Relaxed structures from a DFT study of Mo (Im-3m); under a constant hydrostatic pressure of 4 GPa, in tension along [100]

They can include metastable forms, forms that only their symmetry keeps from distorting, and reference structures, such as a clean host or a free molecule. Many lattices were held, and may come from another functional.

The crystal (Mo), relaxed in r2SCAN with its tensile strain held at 1% and its other strains free, under a hydrostatic pressure of 4 GPa:
{"group": "I4/mmm", "cell": {"a": 3.128, "c": 3.168}, "sites": [["Mo", "2a", 0, 0, 0]]}

The crystal (Mo), relaxed in r2SCAN with its tensile strain held at 2.5% and its other strains free, under a hydrostatic pressure of 4 GPa:
{"group": "I4/mmm", "cell": {"a": 3.117, "c": 3.215}, "sites": [["Mo", "2a", 0, 0, 0]]}

The crystal (Mo), relaxed in r2SCAN with its tensile strain held at 5% and its other strains free, under a hydrostatic pressure of 4 GPa:
{"group": "I4/mmm", "cell": {"a": 3.099, "c": 3.293}, "sites": [["Mo", "2a", 0, 0, 0]]}

The crystal (Mo), relaxed in r2SCAN with its tensile strain held at 7.5% and its other strains free, under a hydrostatic pressure of 4 GPa:
{"group": "I4/mmm", "cell": {"a": 3.079, "c": 3.371}, "sites": [["Mo", "2a", 0, 0, 0]]}

The crystal (Mo), relaxed in r2SCAN with its tensile strain held at 10% and its other strains free, under a hydrostatic pressure of 4 GPa:
{"group": "I4/mmm", "cell": {"a": 3.059, "c": 3.45}, "sites": [["Mo", "2a", 0, 0, 0]]}

The crystal (Mo), relaxed in r2SCAN with its tensile strain held at 15% and its other strains free, under a hydrostatic pressure of 4 GPa:
{"group": "I4/mmm", "cell": {"a": 3.003, "c": 3.607}, "sites": [["Mo", "2a", 0, 0, 0]]}

The crystal (Mo), relaxed in r2SCAN with its tensile strain held at 12.5% and its other strains free, under a hydrostatic pressure of 4 GPa:
{"group": "I4/mmm", "cell": {"a": 3.034, "c": 3.528}, "sites": [["Mo", "2a", 0, 0, 0]]}

The crystal (Mo), relaxed in PBEsol with its tensile strain held at 1% and its other strains free, under a hydrostatic pressure of 4 GPa:
{"group": "I4/mmm", "cell": {"a": 3.108, "c": 3.147}, "sites": [["Mo", "2a", 0, 0, 0]]}

The crystal (Mo), relaxed in PBEsol with its tensile strain held at 2.5% and its other strains free, under a hydrostatic pressure of 4 GPa:
{"group": "I4/mmm", "cell": {"a": 3.096, "c": 3.194}, "sites": [["Mo", "2a", 0, 0, 0]]}

The crystal (Mo), relaxed in PBEsol with its tensile strain held at 5% and its other strains free, under a hydrostatic pressure of 4 GPa:
{"group": "I4/mmm", "cell": {"a": 3.077, "c": 3.272}, "sites": [["Mo", "2a", 0, 0, 0]]}

The crystal (Mo), relaxed in PBEsol with its tensile strain held at 7.5% and its other strains free, under a hydrostatic pressure of 4 GPa:
{"group": "I4/mmm", "cell": {"a": 3.057, "c": 3.35}, "sites": [["Mo", "2a", 0, 0, 0]]}

The crystal (Mo), relaxed in PBEsol with its tensile strain held at 10% and its other strains free, under a hydrostatic pressure of 4 GPa:
{"group": "I4/mmm", "cell": {"a": 3.035, "c": 3.428}, "sites": [["Mo", "2a", 0, 0, 0]]}

The crystal (Mo), relaxed in PBEsol with its tensile strain held at 15% and its other strains free, under a hydrostatic pressure of 4 GPa:
{"group": "I4/mmm", "cell": {"a": 2.976, "c": 3.583}, "sites": [["Mo", "2a", 0, 0, 0]]}

The crystal (Mo), relaxed in PBEsol with its tensile strain held at 13.75% and its other strains free, under a hydrostatic pressure of 4 GPa:
{"group": "I4/mmm", "cell": {"a": 2.993, "c": 3.544}, "sites": [["Mo", "2a", 0, 0, 0]]}

The crystal (Mo), relaxed in PBEsol with its tensile strain held at 12.5% and its other strains free, under a hydrostatic pressure of 4 GPa:
{"group": "I4/mmm", "cell": {"a": 3.009, "c": 3.505}, "sites": [["Mo", "2a", 0, 0, 0]]}

The crystal (Mo), relaxed in PBEsol with its tensile strain held at 11.25% and its other strains free, under a hydrostatic pressure of 4 GPa:
{"group": "I4/mmm", "cell": {"a": 3.023, "c": 3.466}, "sites": [["Mo", "2a", 0, 0, 0]]}

The crystal (Mo), relaxed in RPBE with its tensile strain held at 1% and its other strains free, under a hydrostatic pressure of 4 GPa:
{"group": "I4/mmm", "cell": {"a": 3.151, "c": 3.191}, "sites": [["Mo", "2a", 0, 0, 0]]}

The crystal (Mo), relaxed in RPBE with its tensile strain held at 2.5% and its other strains free, under a hydrostatic pressure of 4 GPa:
{"group": "I4/mmm", "cell": {"a": 3.139, "c": 3.238}, "sites": [["Mo", "2a", 0, 0, 0]]}

The crystal (Mo), relaxed in RPBE with its tensile strain held at 5% and its other strains free, under a hydrostatic pressure of 4 GPa:
{"group": "I4/mmm", "cell": {"a": 3.12, "c": 3.317}, "sites": [["Mo", "2a", 0, 0, 0]]}

The crystal (Mo), relaxed in RPBE with its tensile strain held at 7.5% and its other strains free, under a hydrostatic pressure of 4 GPa:
{"group": "I4/mmm", "cell": {"a": 3.1, "c": 3.396}, "sites": [["Mo", "2a", 0, 0, 0]]}

The crystal (Mo), relaxed in RPBE with its tensile strain held at 10% and its other strains free, under a hydrostatic pressure of 4 GPa:
{"group": "I4/mmm", "cell": {"a": 3.079, "c": 3.475}, "sites": [["Mo", "2a", 0, 0, 0]]}

The crystal (Mo), relaxed in RPBE with its tensile strain held at 15% and its other strains free, under a hydrostatic pressure of 4 GPa:
{"group": "I4/mmm", "cell": {"a": 3.02, "c": 3.633}, "sites": [["Mo", "2a", 0, 0, 0]]}

The crystal (Mo), relaxed in RPBE with its tensile strain held at 13.75% and its other strains free, under a hydrostatic pressure of 4 GPa:
{"group": "I4/mmm", "cell": {"a": 3.038, "c": 3.593}, "sites": [["Mo", "2a", 0, 0, 0]]}

The crystal (Mo), relaxed in RPBE with its tensile strain held at 12.5% and its other strains free, under a hydrostatic pressure of 4 GPa:
{"group": "I4/mmm", "cell": {"a": 3.053, "c": 3.554}, "sites": [["Mo", "2a", 0, 0, 0]]}

The crystal (Mo), relaxed in RPBE with its tensile strain held at 11.25% and its other strains free, under a hydrostatic pressure of 4 GPa:
{"group": "I4/mmm", "cell": {"a": 3.066, "c": 3.514}, "sites": [["Mo", "2a", 0, 0, 0]]}
